Relaxed crystal structures

Ba2ScTaO6 (Fm-3m), relaxed in r2SCAN:
{"group": "Fm-3m", "cell": {"a": 8.237}, "sites": [["Ba", "8c", 0.25, 0.25, 0.25], ["Ta", "4a", 0, 0, 0], ["Sc", "4b", 0.5, 0.5, 0.5], ["O", "24e", 0.2426, 0, 0]]}

BaLaScZrO6 (R3), relaxed in r2SCAN:
{"group": "R3", "cell": {"a": 5.846, "c": 14.355}, "sites": [["Sc", "3a", 0, 0, 0], ["Zr", "3a", 0, 0, 0.4989], ["Ba", "3a", 0, 0, 0.2511], ["La", "3a", 0, 0, 0.7655], ["O", "9b", 0.4598, 0.0103, 0.2406], ["O", "9b", 0.5878, 0.0028, 0.7455]]}

BaLaScZrO6 (Pc), relaxed in r2SCAN:
{"group": "Pn", "cell": {"a": 5.817, "b": 5.882, "c": 8.222, "beta": 89.95}, "sites": [["La", "2a", 0.99, 0.7941, 0.25], ["Ba", "2a", 0.0055, 0.7393, 0.7508], ["Zr", "2a", 0.5029, 0.743, 0.0015], ["Sc", "2a", 0.0026, 0.2549, 0.0007], ["O", "2a", 0.0546, 0.22, 0.2521], ["O", "2a", 0.9039, 0.2605, 0.7501], ["O", "2a", 0.7426, 0.0102, 0.0359], ["O", "2a", 0.2983, 0.4583, 0.9525], ["O", "2a", 0.7434, 0.0138, 0.4686], ["O", "2a", 0.2953, 0.4581, 0.5497]]}

NaLaScTaO6 (Pc), relaxed in LDA:
{"group": "Pn", "cell": {"a": 5.512, "b": 5.618, "c": 7.862, "beta": 90.03}, "sites": [["La", "2a", 0.99, 0.7973, 0.25], ["Na", "2a", 0.0038, 0.7246, 0.7494], ["Ta", "2a", 0.4985, 0.7414, 0.0004], ["Sc", "2a", -0.0028, 0.2561, 0.0017], ["O", "2a", 0.077, 0.2286, 0.2581], ["O", "2a", 0.9128, 0.2724, 0.7455], ["O", "2a", 0.7084, 0.0268, 0.0436], ["O", "2a", 0.3046, 0.4566, 0.9562], ["O", "2a", 0.7198, 0.044, 0.4635], ["O", "2a", 0.2893, 0.4501, 0.548]]}

Ca2Y2Sc2ZrTiO12 (Pc), relaxed in r2SCAN:
{"group": "Pc", "cell": {"a": 9.547, "b": 5.694, "c": 9.542, "beta": 110.51}, "sites": [["Y", "2a", 0.3665, 0.818, 0.6165], ["Y", "2a", 0.8841, 0.8162, 0.1279], ["Ca", "2a", 0.6313, 0.705, 0.3837], ["Ca", "2a", 0.1476, 0.6946, 0.8936], ["Ti", "2a", 0.2595, 0.7456, 0.2565], ["Zr", "2a", 0.7576, 0.7431, 0.7569], ["Sc", "2a", 0.0089, 0.2575, 0.0104], ["Sc", "2a", 0.5072, 0.2545, 0.503], ["O", "2a", 0.9407, 0.2023, 0.191], ["O", "2a", 0.4238, 0.2065, 0.6808], ["O", "2a", 0.0839, 0.289, 0.8249], ["O", "2a", 0.565, 0.2949, 0.3129], ["O", "2a", 0.3288, 0.0313, 0.3845], ["O", "2a", 0.8304, 0.0456, 0.891], ["O", "2a", 0.6992, 0.4347, 0.6333], ["O", "2a", 0.1999, 0.4526, 0.1396], ["O", "2a", 0.1406, 0.0537, 0.59], ["O", "2a", 0.6395, 0.0441, 0.0791], ["O", "2a", 0.8855, 0.4387, 0.4481], ["O", "2a", 0.3813, 0.4325, 0.9357]]}

Ca2ScNbO6 (R3), relaxed in r2SCAN:
{"group": "R3", "cell": {"a": 5.569, "c": 13.929}, "sites": [["Sc", "3a", 0, 0, 0.009], ["Nb", "3a", 0, 0, 0.5068], ["Ca", "3a", 0, 0, 0.2786], ["Ca", "3a", 0, 0, 0.7771], ["O", "9b", 0.4129, 0.9995, 0.2441], ["O", "9b", 0.6011, 0.021, 0.7475]]}

Ba2ScPaO6 (C2/m), relaxed in LDA:
{"group": "C2/m", "cell": {"a": 10.279, "b": 5.928, "c": 5.987, "beta": 125.45}, "sites": [["Ba", "4i", 0.251, 0, 0.7547], ["Sc", "2a", 0, 0, 0], ["Pa", "2d", 0, 0.5, 0.5], ["O", "4i", 0.2462, 0, 0.3049], ["O", "8j", 0.0314, 0.247, 0.7858]]}

BaAcScZrO6 (P1), relaxed in r2SCAN:
{"group": "P1", "cell": {"a": 5.885, "b": 5.885, "c": 5.853, "alpha": 60.35, "beta": 60.13, "gamma": 59.65}, "sites": [["Zr", "1a", 0, 0, 0], ["Sc", "1a", 0.4997, 0.5002, 0.5007], ["Ba", "1a", 0.2506, 0.2509, 0.2496], ["Ac", "1a", 0.7584, 0.7399, 0.7599], ["O", "1a", 0.7623, 0.1711, 0.3276], ["O", "1a", 0.2131, 0.8014, 0.7008], ["O", "1a", 0.3039, 0.7212, 0.1906], ["O", "1a", 0.7171, 0.3097, 0.7808], ["O", "1a", 0.2147, 0.2841, 0.7672], ["O", "1a", 0.7651, 0.7362, 0.2143]]}

BaLaScZrO6 (P21/m), relaxed in LDA:
{"group": "P2_1/m", "cell": {"a": 5.797, "b": 8.082, "c": 5.748, "beta": 89.82}, "sites": [["La", "2e", 0.0417, 0.25, 0.4919], ["Ba", "2e", 0.5187, 0.25, 0.005], ["Zr", "2a", 0, 0, 0], ["Sc", "2d", 0.5, 0, 0.5], ["O", "2e", 0.4478, 0.25, 0.5601], ["O", "2e", 1.0125, 0.25, 0.9119], ["O", "4f", 0.2077, 0.5491, 0.7121], ["O", "4f", 0.731, 0.5309, 0.7716]]}

BaAcScZrO6 (C2/m), relaxed in LDA:
{"group": "C2/m", "cell": {"a": 8.234, "b": 8.142, "c": 8.175, "beta": 90.39}, "sites": [["Ba", "4i", 0.0041, 0, 0.2372], ["Sc", "4e", 0.25, 0.25, 0], ["Ac", "4i", 0.4923, 0, 0.7702], ["Zr", "4f", 0.25, 0.25, 0.5], ["O", "4g", 0, 0.2678, 0], ["O", "4h", 0, 0.2147, 0.5], ["O", "4i", 0.2559, 0, 0.0391], ["O", "4i", 0.2956, 0, 0.4568], ["O", "8j", 0.2413, 0.2938, 0.252]]}

BaLaScZrO6 (C2/m), relaxed in r2SCAN:
{"group": "C2/m", "cell": {"a": 8.295, "b": 8.217, "c": 8.229, "beta": 90.19}, "sites": [["Ba", "4i", 0.007, 0, 0.2385], ["La", "4i", 0.4889, 0, 0.7752], ["Sc", "4e", 0.25, 0.25, 0], ["Zr", "4f", 0.25, 0.25, 0.5], ["O", "4g", 0, 0.2586, 0], ["O", "4h", 0, 0.2122, 0.5], ["O", "4i", 0.2702, 0, 0.046], ["O", "4i", 0.2974, 0, 0.4447], ["O", "8j", 0.2347, 0.3033, 0.2527]]}

BaLaScZrO6 (C2/m), relaxed in LDA:
{"group": "C2/m", "cell": {"a": 8.186, "b": 8.079, "c": 8.101, "beta": 90.29}, "sites": [["Ba", "4i", 0.0062, 0, 0.2382], ["La", "4i", 0.4898, 0, 0.7761], ["Sc", "4e", 0.25, 0.25, 0], ["Zr", "4f", 0.25, 0.25, 0.5], ["O", "4g", 0, 0.264, 0], ["O", "4h", 0, 0.2082, 0.5], ["O", "4i", 0.2655, 0, 0.0482], ["O", "4i", 0.3002, 0, 0.4427], ["O", "8j", 0.2349, 0.3053, 0.2519]]}

BaLaScZrO6 (P21), relaxed in r2SCAN:
{"group": "P2_1", "cell": {"a": 5.803, "b": 5.844, "c": 8.293, "beta": 90.01}, "sites": [["La", "2a", 0.7502, 0.045, -0.0002], ["Ba", "2a", 0.7575, 0.9911, 0.4999], ["Zr", "2a", 0.248, 0.0081, 0.752], ["Sc", "2a", 0.7527, 0.5085, 0.7546], ["O", "2a", 0.8341, 0.4785, 0], ["O", "2a", 0.7044, 0.5098, 0.498], ["O", "2a", 0.4674, 0.2857, 0.8055], ["O", "2a", 0.0418, 0.714, 0.7367], ["O", "2a", 0.4683, 0.2883, 0.1944], ["O", "2a", 0.0391, 0.7134, 0.2629]]}

BaLaScZrO6 (Pmc21), relaxed in r2SCAN:
{"group": "Pmc2_1", "cell": {"a": 8.241, "b": 11.632, "c": 5.873}, "sites": [["Zr", "4c", 0.2502, 0.8694, 0], ["Sc", "4c", 0.2497, 0.3795, 0.0105], ["Ba", "2a", 0, 0.8699, 0.512], ["Ba", "2b", 0.5, 0.8737, 0.4871], ["La", "2a", 0, 0.3899, 0.5562], ["La", "2b", 0.5, 0.3728, 0.4653], ["O", "2a", 0, 0.8288, 1.0057], ["O", "2b", 0.5, 0.8955, 0.0105], ["O", "2a", 0, 0.3525, 0.9722], ["O", "2b", 0.5, 0.4256, 0.0433], ["O", "4c", 0.2894, 0.2425, 0.2327], ["O", "4c", 0.2879, 0.2744, 0.7141], ["O", "4c", 0.221, 0.0072, 0.765], ["O", "4c", 0.2051, 0.5235, 0.8074]]}
